Relaxed point defects in CsGaP (C2/m)

Each is one defect in a periodic cell, named by the atoms that it adds and removes. Nearby atoms may have rearranged, and its site needn't be the most stable one. Unless it was free, the lattice is the bulk crystal's, which may come from another functional.

One Ga vacancy (Cs16Ga15P16, charge -1), relaxed in r2SCAN:
47
Lattice="1.2141 8.1524 -8.1904 -1.2141 8.1524 8.1904 9.4275 0 8.1388" pbc="T T T"
Cs 4.366 8.142 -2.661
P 7.523 8.168 -1.498
P 2.179 10.245 -1.356
P 2.218 6.02 -1.346
Ga 6.607 6.126 -0.362
Ga 6.608 10.182 -0.354
Ga 1.426 12.245 -0.366
Ga 1.437 4.05 -0.347
Ga 9.332 8.155 0.193
Ga 4.015 6.157 0.286
Ga 4.003 10.106 0.28
P 8.48 6.107 1.301
P 8.472 10.194 1.319
P 3.173 4.026 1.423
P 3.168 12.249 1.398
P 3.635 8.128 1.641
Cs 0.936 9.971 2.242
Cs 0.954 6.222 2.442
Cs 0.832 2.05 2.791
Cs 6.115 4.249 2.809
Cs 6.124 12.087 2.773
Cs 0.819 14.198 2.795
Cs 6.57 8.137 3.062
Cs 3.2 8.16 5.234
Cs 8.645 2.095 5.305
Cs 3.23 12.176 5.343
Cs 8.623 14.255 5.328
Cs 3.238 4.095 5.409
Cs 8.655 10.177 5.518
Cs 8.682 6.212 5.611
P 6.292 4.097 6.696
P 6.278 12.229 6.695
P 0.97 6.172 6.767
P 6.108 8.173 6.762
P 0.967 10.122 6.77
Ga 5.348 6.036 7.864
Ga 0.1 8.15 7.899
Ga 5.321 10.298 7.868
Ga 8.139 4.011 8.365
Ga 8.124 12.283 8.356
Ga 2.742 6.121 8.471
Ga 2.743 10.17 8.477
Ga 7.46 8.178 8.615
P 7.167 6.078 9.604
P 1.913 8.135 9.61
P 7.137 10.268 9.602
Cs 4.808 8.166 11.081

One Ga vacancy (Cs16Ga15P16, charge -3), relaxed in r2SCAN:
47
Lattice="1.2141 8.1524 -8.1904 -1.2141 8.1524 8.1904 9.4275 0 8.1388" pbc="T T T"
Cs 4.386 8.153 -2.698
P 2.316 5.914 -1.487
P 7.52 8.164 -1.521
P 2.271 10.34 -1.458
Ga 1.413 4.042 -0.363
Ga 6.608 6.113 -0.367
Ga 6.602 10.196 -0.368
Ga 1.403 12.249 -0.354
Ga 4.009 6.142 0.243
Ga 9.322 8.149 0.19
Ga 4.002 10.14 0.247
P 8.469 6.135 1.305
P 8.463 10.159 1.307
P 3.136 4.056 1.423
P 3.153 12.228 1.406
P 3.622 8.139 1.583
Cs 0.857 6.302 2.278
Cs 0.878 9.99 2.276
Cs 0.806 2.104 2.796
Cs 6.09 4.29 2.794
Cs 6.112 12.018 2.774
Cs 0.805 14.164 2.805
Cs 6.543 8.137 3.102
Cs 3.162 8.133 5.241
Cs 8.603 2.139 5.329
Cs 3.289 12.008 5.315
Cs 8.603 14.202 5.34
Cs 3.261 4.236 5.359
Cs 8.683 6.277 5.724
Cs 8.661 10.091 5.655
P 6.266 4.136 6.71
P 6.27 12.201 6.733
P 0.939 6.186 6.794
P 6.062 8.185 6.775
P 0.941 10.106 6.795
Ga 5.356 6.117 7.906
Ga 0.078 8.148 7.931
Ga 5.351 10.216 7.926
Ga 8.067 4.065 8.433
Ga 8.074 12.23 8.442
Ga 2.757 6.123 8.483
Ga 7.991 8.177 8.465
Ga 2.75 10.181 8.496
P 7.083 6.004 9.652
P 1.875 8.138 9.656
P 7.081 10.306 9.67
Cs 4.896 8.145 10.965

One Ga vacancy (Cs16Ga15P16, charge -2, atomic moments summing to 0.4 μB), relaxed in r2SCAN:
47
Lattice="1.2141 8.1524 -8.1904 -1.2141 8.1524 8.1904 9.4275 0 8.1388" pbc="T T T"
Cs 4.38 8.146 -2.686
P 7.521 8.167 -1.511
P 2.275 5.959 -1.425
P 2.223 10.292 -1.404
Ga 1.427 4.041 -0.36
Ga 6.609 6.119 -0.364
Ga 6.604 10.193 -0.365
Ga 1.412 12.25 -0.359
Ga 9.324 8.153 0.194
Ga 4.017 6.144 0.258
Ga 4.006 10.125 0.26
P 8.475 6.121 1.303
P 8.466 10.182 1.308
P 3.152 4.04 1.424
P 3.161 12.24 1.401
P 3.639 8.131 1.605
Cs 0.909 9.975 2.239
Cs 0.902 6.277 2.326
Cs 0.813 2.083 2.797
Cs 6.108 4.268 2.801
Cs 6.122 12.055 2.773
Cs 0.809 14.174 2.811
Cs 6.565 8.138 3.086
Cs 3.183 8.135 5.232
Cs 8.626 2.122 5.322
Cs 3.264 12.08 5.326
Cs 8.612 14.227 5.335
Cs 3.244 4.162 5.386
Cs 8.653 10.129 5.597
Cs 8.685 6.261 5.684
P 6.275 4.127 6.701
P 6.273 12.212 6.721
P 0.953 6.18 6.784
P 6.075 8.183 6.789
P 0.959 10.108 6.786
Ga 5.342 6.083 7.892
Ga 0.087 8.148 7.92
Ga 5.332 10.255 7.91
Ga 8.101 4.05 8.398
Ga 8.099 12.248 8.406
Ga 2.744 6.126 8.482
Ga 7.738 8.176 8.53
Ga 2.744 10.17 8.496
P 7.118 6.045 9.618
P 1.889 8.135 9.642
P 7.109 10.28 9.634
Cs 4.86 8.156 11.006

One P vacancy (Cs16Ga16P15, charge +1), relaxed in r2SCAN:
47
Lattice="1.2141 8.1524 -8.1904 -1.2141 8.1524 8.1904 9.4275 0 8.1388" pbc="T T T"
Cs 4.491 8.169 -2.651
P 2.186 6.116 -1.386
P 7.518 8.17 -1.398
P 2.18 10.199 -1.395
Ga 1.317 4.073 -0.288
Ga 6.667 6.129 -0.284
Ga 1.32 8.155 -0.272
Ga 6.659 10.204 -0.269
Ga 1.298 12.223 -0.299
Ga 4.009 6.132 0.28
Ga 9.345 8.165 0.291
Ga 3.996 10.188 0.296
P 3.166 4.059 1.37
P 8.507 6.111 1.384
P 3.136 8.145 1.414
P 8.498 10.207 1.401
P 3.096 12.222 1.402
Cs 0.898 1.965 2.725
Cs 6.181 4.095 2.71
Cs 6.171 8.152 2.741
Cs 0.811 10.18 2.747
Cs 6.165 12.225 2.744
Cs 0.823 6.077 2.753
Cs 0.888 14.337 2.757
Cs 3.272 4.038 5.319
Cs 3.229 12.262 5.337
Cs 8.564 2.034 5.354
Cs 8.601 6.107 5.375
Cs 3.248 8.15 5.361
Cs 8.592 10.204 5.373
Cs 8.557 14.297 5.399
P 0.96 6.095 6.745
P 6.273 8.144 6.715
P 6.264 4.078 6.763
P 0.954 10.186 6.761
P 6.24 12.23 6.759
Ga 5.471 6.127 7.847
Ga 5.462 10.164 7.835
Ga 0.307 8.137 8.059
Ga 2.768 5.954 8.332
Ga 2.783 10.304 8.325
Ga 8.098 4.089 8.44
Ga 8.099 8.142 8.425
Ga 8.089 12.21 8.433
P 7.211 10.156 9.548
P 7.218 6.134 9.568
Cs 4.722 8.153 10.785

One P vacancy (Cs16Ga16P15, charge +3), relaxed in r2SCAN:
47
Lattice="1.2141 8.1524 -8.1904 -1.2141 8.1524 8.1904 9.4275 0 8.1388" pbc="T T T"
Cs 4.429 8.162 -2.727
P 7.457 8.156 -1.536
P 2.183 6.122 -1.371
P 2.18 10.205 -1.385
Ga 6.636 6.129 -0.334
Ga 1.315 8.165 -0.255
Ga 6.634 10.185 -0.336
Ga 1.268 4.156 -0.225
Ga 1.255 12.152 -0.226
Ga 9.183 8.154 0.139
Ga 4.037 6.207 0.255
Ga 4.029 10.117 0.263
P 8.493 6.146 1.314
P 8.485 10.155 1.321
P 3.196 4.147 1.36
P 3.143 8.153 1.414
P 3.15 12.138 1.394
Cs 0.898 1.932 2.575
Cs 0.912 14.395 2.556
Cs 6.224 4.176 2.765
Cs 0.846 6.124 2.795
Cs 6.156 8.153 2.785
Cs 0.833 10.153 2.804
Cs 6.215 12.135 2.784
Cs 8.556 2.125 5.332
Cs 3.245 4.037 5.287
Cs 3.213 12.28 5.304
Cs 8.629 6.154 5.352
Cs 8.607 10.151 5.362
Cs 8.554 14.169 5.366
Cs 3.243 8.151 5.466
P 6.26 4.093 6.751
P 6.273 8.143 6.79
P 6.228 12.202 6.762
P 0.976 6.153 7.11
P 0.979 10.167 7.095
Ga -0.154 8.168 7.564
Ga 5.541 6.106 7.889
Ga 5.532 10.168 7.898
Ga 8.076 4.082 8.445
Ga 2.967 5.709 8.373
Ga 2.97 10.536 8.378
Ga 8.065 12.205 8.443
Ga 8.119 8.144 8.477
P 7.24 6.109 9.609
P 7.235 10.177 9.604
Cs 4.797 8.147 10.846

One P vacancy (Cs16Ga16P15, charge -1), loosely relaxed in r2SCAN:
47
Lattice="1.2141 8.1524 -8.1904 -1.2141 8.1524 8.1904 9.4275 0 8.1388" pbc="T T T"
Cs 4.543 8.161 -2.718
P 2.19 6.116 -1.497
P 2.187 10.2 -1.481
P 7.552 8.168 -1.437
Ga 1.326 4.112 -0.279
Ga 6.668 6.112 -0.333
Ga 1.329 8.15 -0.345
Ga 6.671 10.205 -0.322
Ga 1.328 12.202 -0.282
Ga 3.972 6.143 0.256
Ga 9.293 8.15 0.293
Ga 3.975 10.167 0.264
P 3.107 4.22 1.393
P 8.49 6.087 1.391
P 3.145 8.147 1.353
P 8.507 10.203 1.398
P 3.116 12.099 1.398
Cs 6.096 4.005 2.63
Cs 6.109 12.268 2.646
Cs 0.976 1.977 2.682
Cs 6.142 8.148 2.707
Cs 0.957 14.303 2.684
Cs 0.853 6.16 2.806
Cs 0.863 10.14 2.773
Cs 8.555 2.079 5.271
Cs 8.595 6.085 5.319
Cs 8.592 10.225 5.324
Cs 8.527 14.257 5.31
Cs 3.297 4.168 5.502
Cs 3.3 8.18 5.503
Cs 3.285 12.132 5.515
P 6.321 4.056 6.738
P 6.365 8.139 6.657
P 6.32 12.248 6.724
P 0.932 6.156 6.815
P 0.936 10.148 6.883
Ga -0.028 8.138 7.725
Ga 5.417 6.146 7.832
Ga 5.422 10.148 7.821
Ga 8.127 4.1 8.415
Ga 8.125 8.133 8.385
Ga 8.121 12.199 8.416
Ga 2.63 6.283 8.773
Ga 2.679 10.04 8.816
P 7.275 6.123 9.542
P 7.275 10.147 9.522
Cs 4.843 8.121 10.844

One P vacancy (Cs16Ga16P15, charge -3), loosely relaxed in r2SCAN:
47
Lattice="1.2141 8.1524 -8.1904 -1.2141 8.1524 8.1904 9.4275 0 8.1388" pbc="T T T"
Cs 4.363 8.132 -2.954
P 7.319 8.165 -1.605
P 2.166 6.09 -1.484
P 2.18 10.201 -1.477
Ga 6.638 6.136 -0.405
Ga 6.625 10.172 -0.39
Ga 1.344 4.063 -0.276
Ga 1.333 8.139 -0.344
Ga 1.366 12.234 -0.242
Ga 9.306 8.166 0.081
Ga 3.982 6.099 0.24
Ga 3.998 10.131 0.245
P 8.436 6.118 1.315
P 3.17 8.119 1.334
P 8.428 10.183 1.335
P 3.108 4.207 1.439
P 3.144 12.004 1.45
Cs 6.123 3.971 2.608
Cs 6.128 12.33 2.646
Cs 0.867 2.111 2.746
Cs 6.156 8.156 2.711
Cs 0.907 14.202 2.654
Cs 0.884 6.167 2.782
Cs 0.848 10.085 2.781
Cs 8.593 6.005 5.273
Cs 8.588 10.273 5.32
Cs 8.592 1.95 5.373
Cs 8.656 14.375 5.398
Cs 3.301 12.146 5.493
Cs 3.277 4.198 5.567
Cs 3.282 8.16 5.588
P 6.415 8.134 6.603
P 6.373 12.31 6.649
P 6.339 4.031 6.682
P 0.948 10.158 6.873
P 0.978 6.234 7.044
Ga 5.422 6.132 7.83
Ga 5.422 10.187 7.768
Ga 0.065 8.235 8.233
Ga 8.139 8.142 8.349
Ga 8.116 4.061 8.407
Ga 8.122 12.239 8.392
Ga 2.639 10.006 8.807
Ga 2.686 6.269 8.924
P 7.319 6.136 9.527
P 7.3 10.167 9.477
Cs 4.915 8.166 10.866

One P vacancy (Cs16Ga16P15, charge +2, atomic moments summing to 0.3 μB), relaxed in r2SCAN:
47
Lattice="1.2141 8.1524 -8.1904 -1.2141 8.1524 8.1904 9.4275 0 8.1388" pbc="T T T"
Cs 4.473 8.167 -2.704
P 7.499 8.162 -1.471
P 2.183 6.123 -1.397
P 2.183 10.203 -1.393
Ga 1.292 4.126 -0.259
Ga 6.649 6.126 -0.321
Ga 1.318 8.158 -0.266
Ga 6.648 10.196 -0.321
Ga 1.28 12.185 -0.254
Ga 9.244 8.161 0.23
Ga 4.017 6.161 0.263
Ga 4.021 10.142 0.271
P 3.159 4.119 1.373
P 8.494 6.125 1.35
P 3.141 8.147 1.403
P 8.483 10.183 1.355
P 3.13 12.168 1.397
Cs 0.898 1.965 2.649
Cs 0.919 14.381 2.632
Cs 6.183 4.127 2.726
Cs 0.84 6.119 2.792
Cs 6.152 8.145 2.766
Cs 0.839 10.17 2.787
Cs 6.187 12.174 2.771
Cs 8.553 2.102 5.331
Cs 3.258 4.049 5.3
Cs 8.603 6.132 5.348
Cs 3.238 12.256 5.342
Cs 3.263 8.16 5.427
Cs 8.589 10.164 5.367
Cs 8.554 14.215 5.382
P 6.26 4.094 6.754
P 6.275 8.144 6.76
P 6.243 12.209 6.765
P 0.971 6.143 6.94
P 0.964 10.187 6.905
Ga -0.035 8.183 7.746
Ga 5.521 6.123 7.879
Ga 5.494 10.164 7.879
Ga 8.094 4.087 8.434
Ga 2.893 5.805 8.36
Ga 2.855 10.384 8.412
Ga 8.08 12.204 8.441
Ga 8.114 8.137 8.45
P 7.242 6.111 9.595
P 7.236 10.164 9.58
Cs 4.81 8.142 10.858

One P vacancy (Cs16Ga16P15, charge -2, atomic moments summing to 0.4 μB), loosely relaxed in r2SCAN:
47
Lattice="1.2141 8.1524 -8.1904 -1.2141 8.1524 8.1904 9.4275 0 8.1388" pbc="T T T"
Cs 4.455 8.138 -2.838
P 2.177 6.099 -1.501
P 7.431 8.161 -1.506
P 2.182 10.198 -1.489
Ga 6.641 6.114 -0.363
Ga 1.332 8.141 -0.351
Ga 6.632 10.193 -0.356
Ga 1.327 4.092 -0.298
Ga 1.361 12.21 -0.242
Ga 3.971 6.099 0.234
Ga 9.269 8.182 0.183
Ga 3.985 10.127 0.247
P 8.467 6.114 1.339
P 3.157 8.11 1.331
P 3.103 4.179 1.401
P 8.449 10.198 1.366
P 3.141 12.009 1.434
Cs 6.113 3.997 2.609
Cs 0.956 14.299 2.61
Cs 0.908 2.031 2.715
Cs 6.141 8.157 2.704
Cs 6.122 12.316 2.664
Cs 0.881 6.143 2.801
Cs 0.852 10.084 2.791
Cs 8.553 2.004 5.304
Cs 8.601 6.046 5.281
Cs 8.587 10.238 5.323
Cs 8.644 14.322 5.401
Cs 3.301 12.151 5.463
Cs 3.266 4.211 5.567
Cs 3.283 8.159 5.557
P 6.39 8.133 6.636
P 6.329 4.043 6.713
P 6.348 12.273 6.693
P 0.924 10.189 6.809
P 0.983 6.23 7.04
Ga 5.425 10.162 7.797
Ga 5.421 6.136 7.855
Ga -0.018 8.254 7.953
Ga 8.12 4.081 8.412
Ga 8.139 8.134 8.362
Ga 8.13 12.214 8.407
Ga 2.619 10.009 8.755
Ga 2.712 6.247 8.915
P 7.315 6.134 9.544
P 7.293 10.159 9.495
Cs 4.888 8.173 10.864

One interstitial Cs atom (Cs17Ga16P16, charge +1), relaxed in r2SCAN:
49
Lattice="1.2141 8.1524 -8.1904 -1.2141 8.1524 8.1904 9.4275 0 8.1388" pbc="T T T"
Cs 4.454 8.135 -2.797
P 2.159 10.242 -1.554
P 2.156 6.109 -1.396
P 7.385 8.281 -1.327
Ga 1.362 8.219 -0.371
Ga 1.274 12.235 -0.375
Ga 1.304 4.076 -0.262
Ga 6.615 6.119 -0.318
Ga 6.607 10.292 -0.252
Ga 4.01 6.11 0.238
Ga 4.005 10.289 0.17
Ga 9.259 8.212 0.298
P 3.244 8.267 1.239
P 8.454 6.1 1.327
P 3.066 12.217 1.317
P 3.128 4.066 1.413
P 8.451 10.227 1.472
Cs 1.029 1.676 2.501
Cs 1.033 6.46 2.485
Cs 6.178 4.07 2.715
Cs 6.169 8.128 2.745
Cs 0.827 10.223 2.735
Cs 0.829 14.218 2.74
Cs 6.029 12.221 2.786
Cs 9.987 12.228 4.005
Cs 3.363 4.08 5.323
Cs 8.572 2.084 5.371
Cs 8.574 6.082 5.373
Cs 3.232 8.18 5.376
Cs 3.219 12.232 5.401
Cs 8.381 14.627 5.635
Cs 8.376 9.844 5.651
P 0.947 6.074 6.638
P 6.272 12.236 6.7
P 6.33 4.085 6.794
P 0.943 10.203 6.792
P 6.157 8.033 6.873
Ga 0.142 8.09 7.819
Ga 5.393 6.015 7.944
Ga 5.395 10.19 7.876
Ga 2.791 6.009 8.365
Ga 2.79 10.182 8.431
Ga 8.095 12.227 8.379
Ga 8.123 4.068 8.478
Ga 8.041 8.084 8.486
P 2.018 8.02 9.441
P 7.243 10.194 9.513
P 7.24 6.063 9.663
Cs 4.947 8.164 10.919

One interstitial Ga atom (Cs16Ga17P16, charge +1), relaxed in r2SCAN:
49
Lattice="1.2141 8.1524 -8.1904 -1.2141 8.1524 8.1904 9.4275 0 8.1388" pbc="T T T"
Cs 4.529 8.14 -2.748
P 2.184 6.147 -1.4
P 2.184 10.184 -1.402
P 7.504 8.193 -1.329
Ga 6.608 10.264 -0.355
Ga 1.351 4.083 -0.346
Ga 6.64 6.112 -0.263
Ga 1.366 8.162 -0.251
Ga 1.301 12.232 -0.321
Ga 3.993 10.218 0.25
Ga 4.003 6.111 0.296
Ga 9.358 8.1 0.282
P 8.456 10.312 1.293
P 3.083 4.065 1.393
P 8.474 6.102 1.406
P 3.211 8.186 1.39
P 3.099 12.221 1.36
Cs 6.129 4.074 2.731
Cs 6.223 8.212 2.726
Cs 0.952 6.296 2.847
Cs 0.871 10.207 2.785
Cs 0.871 14.231 2.784
Cs 0.95 1.825 2.872
Cs 5.882 12.228 2.868
Cs 8.591 1.993 5.314
Cs 3.193 4.078 5.349
Cs 8.602 6.173 5.319
Cs 3.308 8.166 5.442
Cs 8.585 10.15 5.478
Cs 3.222 12.227 5.508
Cs 8.597 14.321 5.46
P 6.267 4.086 6.627
P 0.966 6.122 6.773
P 0.957 10.168 6.789
P 6.28 12.239 6.786
P 6.285 8.111 6.877
Ga 5.378 6.042 7.849
Ga 0.144 8.142 7.93
Ga 5.426 10.203 7.919
Ga 8.178 4.088 8.144
Ga 2.775 6.072 8.432
Ga 8.12 12.23 8.44
Ga 8.141 8.177 8.486
Ga 2.782 10.182 8.479
P 7.218 5.99 9.526
P 1.984 8.102 9.572
P 7.268 10.196 9.585
Ga 7.941 4.057 10.866
Cs 4.996 8.112 10.902

One interstitial Ga atom (Cs16Ga17P16, charge +3), relaxed in r2SCAN:
49
Lattice="1.2141 8.1524 -8.1904 -1.2141 8.1524 8.1904 9.4275 0 8.1388" pbc="T T T"
Cs 4.46 8.181 -2.778
P 7.484 8.194 -1.452
P 2.193 6.117 -1.419
P 2.051 10.217 -1.439
Ga 7.068 10.319 -0.472
Ga 1.396 4.082 -0.305
Ga 6.618 6.137 -0.295
Ga 1.286 8.104 -0.305
Ga 1.165 12.205 -0.277
Ga 5.244 12.22 0.092
Ga 4.021 6.109 0.23
Ga 9.313 8.161 0.26
Ga 3.572 10.201 0.321
P 8.459 6.149 1.341
P 3.185 4.076 1.378
P 3.126 8.149 1.379
P 8.528 10.292 1.371
P 2.969 12.203 1.611
Cs 6.233 4.086 2.707
Cs 6.163 8.219 2.695
Cs 0.85 2.051 2.788
Cs 0.914 6.087 2.829
Cs 0.78 10.081 2.873
Cs 0.759 14.329 2.87
Cs 6.239 12.301 3.17
Cs 3.312 4.031 5.084
Cs 8.673 6.26 5.239
Cs 3.268 8.11 5.421
Cs 8.492 10.181 5.373
Cs 3.226 12.216 5.429
Cs 8.56 14.306 5.427
P 6.575 4.104 6.499
P 0.9 6.044 6.779
P 6.274 8.109 6.794
P 0.991 10.177 6.795
P 6.256 12.233 6.799
Ga 5.848 5.997 7.805
Ga 0.093 8.211 7.9
Ga 5.417 10.175 7.919
Ga 8.294 4.091 8.393
Ga 8.13 8.15 8.449
Ga 2.817 10.195 8.448
Ga 8.046 12.225 8.464
Ga 2.315 6.089 8.617
P 7.26 10.173 9.549
P 7.382 6.056 9.581
P 1.92 8.163 9.632
Cs 4.984 8.104 10.877
Cs 7.472 10.092 13.435

One interstitial Ga atom (Cs16Ga17P16, charge -1), loosely relaxed in r2SCAN:
49
Lattice="1.2141 8.1524 -8.1904 -1.2141 8.1524 8.1904 9.4275 0 8.1388" pbc="T T T"
Cs 2.114 9.972 -5.321
Cs 4.515 8.202 -2.783
P 2.226 6.168 -1.421
P 7.469 8.204 -1.369
P 2.167 10.193 -1.421
Ga 6.576 10.272 -0.355
Ga 1.378 4.086 -0.336
Ga 6.638 6.133 -0.287
Ga 1.357 8.168 -0.266
Ga 1.29 12.229 -0.329
Ga 4.006 10.232 0.221
Ga 4.035 6.14 0.29
Ga 9.322 8.208 0.266
P 3.079 12.223 1.349
P 3.14 4.076 1.374
P 8.484 6.122 1.367
P 3.212 8.208 1.381
P 8.385 10.257 1.354
Cs 6.175 4.06 2.725
Cs 0.857 14.254 2.744
Cs 6.203 8.13 2.762
Cs 0.861 10.187 2.763
Cs 0.979 6.271 2.861
Cs 5.899 12.182 2.855
Cs 3.154 4.094 5.29
Cs 8.569 2.049 5.41
Cs 8.593 6.125 5.413
Cs 3.298 8.156 5.425
Cs 8.549 10.148 5.436
Cs 3.233 12.245 5.474
Cs 8.572 14.32 5.453
P 6.244 4.072 6.681
P 0.955 6.13 6.772
P 6.256 8.1 6.843
P 1 10.177 6.769
P 6.256 12.234 6.8
Ga 5.378 6.018 7.886
Ga 0.134 8.158 7.91
Ga 5.425 10.172 7.907
Ga 8.336 4.087 8.389
Ga 2.784 6.078 8.424
Ga 8.107 12.222 8.424
Ga 8.129 8.102 8.463
Ga 2.806 10.183 8.469
P 7.245 6.011 9.511
P 1.989 8.113 9.555
P 7.272 10.162 9.568
Ga 7.994 4.076 10.924
Cs 4.997 8.077 10.907

One interstitial Ga atom (Cs16Ga17P16, charge -3), relaxed in r2SCAN:
49
Lattice="1.2141 8.1524 -8.1904 -1.2141 8.1524 8.1904 9.4275 0 8.1388" pbc="T T T"
Cs 2.018 6.325 -5.324
Cs 4.516 8.359 -2.598
P 2.193 6.167 -1.48
P 1.886 10.322 -1.546
P 7.579 8.081 -1.416
Ga 1.358 4.078 -0.354
Ga 6.664 6.11 -0.3
Ga 1.294 8.209 -0.34
Ga 1.193 12.303 -0.262
Ga 6.831 10.197 -0.145
Ga 3.762 10.324 0.106
Ga 5.272 12.31 0.053
Ga 4.008 6.152 0.229
Ga 9.367 8.145 0.274
P 3.185 4.113 1.312
P 3.122 8.186 1.332
P 8.458 6.106 1.419
P 8.769 10.149 1.531
P 3.02 12.325 1.582
Cs 6.143 8.256 2.609
Cs 6.176 4.054 2.763
Cs 0.841 10.177 2.793
Cs 1.001 2.146 2.948
Cs 1.05 6.188 2.882
Cs 6.463 12.12 3.054
Cs 3.069 4.169 5.153
Cs 8.436 14.184 5.23
Cs 8.424 10.077 5.312
Cs 8.59 6.11 5.351
Cs 3.265 12.257 5.369
Cs 3.298 8.045 5.524
P 6.43 3.986 6.617
P 0.656 6.157 6.628
P 0.976 10.198 6.705
P 6.312 8.098 6.821
P 6.256 12.18 6.822
Ga 0.032 8.184 7.852
Ga 5.43 10.144 7.91
Ga 5.736 5.97 8.06
Ga 2.502 6.17 8.307
Ga 8.256 3.99 8.427
Ga 2.769 10.197 8.426
Ga 8.16 8.091 8.487
Ga 8.079 12.221 8.497
P 1.818 8.246 9.558
P 7.238 10.13 9.622
P 7.6 5.995 9.711
Cs 4.901 7.913 10.717
Cs 7.395 9.996 13.466

One interstitial Ga atom (Cs16Ga17P16, charge +2, atomic moments summing to 0.5 μB), relaxed in r2SCAN:
49
Lattice="1.2141 8.1524 -8.1904 -1.2141 8.1524 8.1904 9.4275 0 8.1388" pbc="T T T"
Cs 4.464 8.185 -2.798
P 2.032 10.209 -1.475
P 2.2 6.115 -1.444
P 7.448 8.231 -1.385
Ga 6.963 10.373 -0.391
Ga 1.383 4.079 -0.325
Ga 6.613 6.152 -0.261
Ga 1.278 8.108 -0.325
Ga 1.188 12.217 -0.303
Ga 4.01 6.103 0.23
Ga 3.655 10.174 0.218
Ga 9.316 8.194 0.27
Ga 5.271 12.23 0.364
P 3.114 8.152 1.35
P 3.174 4.068 1.367
P 8.469 6.162 1.371
P 8.555 10.287 1.392
P 3.087 12.207 1.555
Cs 6.21 4.084 2.718
Cs 6.156 8.259 2.665
Cs 0.874 2.03 2.79
Cs 0.899 6.078 2.824
Cs 0.799 10.138 2.821
Cs 0.804 14.294 2.817
Cs 6.465 12.264 3.311
Cs 3.279 4.059 5.205
Cs 8.673 6.241 5.236
Cs 3.257 8.104 5.395
Cs 8.483 10.139 5.444
Cs 3.259 12.222 5.401
Cs 8.498 14.372 5.457
P 6.556 4.095 6.511
P 0.827 6.06 6.695
P 6.242 8.09 6.811
P 0.989 10.187 6.752
P 6.256 12.241 6.855
Ga 5.762 5.95 7.829
Ga 0.067 8.202 7.86
Ga 5.409 10.17 7.929
Ga 8.281 4.081 8.379
Ga 2.398 6.105 8.432
Ga 2.803 10.192 8.424
Ga 8.114 8.119 8.452
Ga 8.054 12.231 8.501
P 7.372 6.05 9.573
P 1.913 8.14 9.553
P 7.256 10.155 9.565
Cs 4.955 8.064 10.835
Cs 7.451 10.094 13.434

One interstitial P atom (Cs16Ga16P17, charge +1), relaxed in r2SCAN:
49
Lattice="1.2141 8.1524 -8.1904 -1.2141 8.1524 8.1904 9.4275 0 8.1388" pbc="T T T"
Cs 4.574 8.179 -2.756
P 2.207 6.175 -1.394
P 2.134 10.177 -1.434
P 7.52 8.249 -1.175
Ga 1.399 4.088 -0.356
Ga 6.543 10.363 -0.358
Ga 1.265 12.228 -0.332
Ga 6.654 6.12 -0.208
Ga 1.383 8.175 -0.239
Ga 3.958 10.246 0.218
Ga 4.019 6.14 0.315
Ga 9.432 8.054 0.296
P 8.484 10.437 1.248
P 3.044 12.225 1.329
P 3.121 4.076 1.378
P 8.515 6.09 1.432
P 3.208 8.211 1.403
Cs 6.254 8.235 2.64
Cs 6.147 4.069 2.746
Cs 0.904 1.923 2.81
Cs 0.913 6.226 2.83
Cs 0.895 14.257 2.846
Cs 0.898 10.203 2.865
Cs 5.789 12.195 2.955
Cs 8.598 1.956 5.337
Cs 3.109 4.083 5.276
Cs 8.606 6.195 5.335
Cs 8.53 10.203 5.361
Cs 8.54 14.26 5.376
Cs 3.366 8.138 5.462
Cs 3.221 12.236 5.585
P 6.212 4.077 6.541
P 0.927 6.132 6.753
P 0.989 10.154 6.799
P 6.278 12.232 6.85
P 6.318 8.058 7.029
Ga 5.341 5.933 7.866
Ga 0.165 8.136 7.938
Ga 5.446 10.187 7.988
Ga 8.239 4.077 8.068
Ga 2.744 6.054 8.416
Ga 8.147 12.228 8.449
Ga 8.227 8.251 8.494
Ga 2.806 10.167 8.503
P 7.282 5.839 9.462
P 1.991 8.095 9.583
P 7.312 10.203 9.626
P 7.73 4.067 10.751
Cs 5.039 8.033 10.813

One interstitial P atom (Cs16Ga16P17, charge +3), loosely relaxed in r2SCAN:
49
Lattice="1.2141 8.1524 -8.1904 -1.2141 8.1524 8.1904 9.4275 0 8.1388" pbc="T T T"
Cs 4.47 8.177 -2.8
P 2.004 10.227 -1.482
P 2.19 6.128 -1.432
P 7.449 8.226 -1.379
Ga 7.121 10.35 -0.373
Ga 1.403 4.079 -0.328
Ga 6.628 6.139 -0.254
Ga 1.285 8.114 -0.318
Ga 1.14 12.244 -0.334
Ga 4.019 6.113 0.217
Ga 3.545 10.246 0.222
Ga 9.334 8.164 0.266
P 5.062 12.269 0.276
P 3.185 4.068 1.345
P 3.152 8.199 1.337
P 8.474 6.154 1.389
P 8.596 10.268 1.436
P 3.18 12.24 1.6
Cs 6.199 4.077 2.73
Cs 6.176 8.214 2.707
Cs 0.927 2.007 2.803
Cs 0.957 6.104 2.822
Cs 0.82 10.189 2.813
Cs 0.818 14.289 2.829
Cs 6.4 12.215 3.203
Cs 3.27 4.062 5.172
Cs 8.663 6.21 5.256
Cs 3.266 8.137 5.374
Cs 8.456 10.128 5.41
Cs 3.278 12.236 5.437
Cs 8.451 14.364 5.366
P 6.519 4.088 6.57
P 0.787 6.054 6.638
P 0.979 10.187 6.746
P 6.234 8.062 6.841
P 6.271 12.238 6.856
Ga 0.049 8.203 7.836
Ga 5.851 5.932 7.889
Ga 5.418 10.175 7.939
Ga 8.312 4.076 8.428
Ga 2.288 6.065 8.374
Ga 2.811 10.189 8.4
Ga 8.106 8.126 8.478
Ga 8.03 12.236 8.523
P 1.93 8.098 9.497
P 7.409 6.047 9.63
P 7.261 10.157 9.581
Cs 4.94 8.081 10.855
Cs 7.447 10.113 13.426
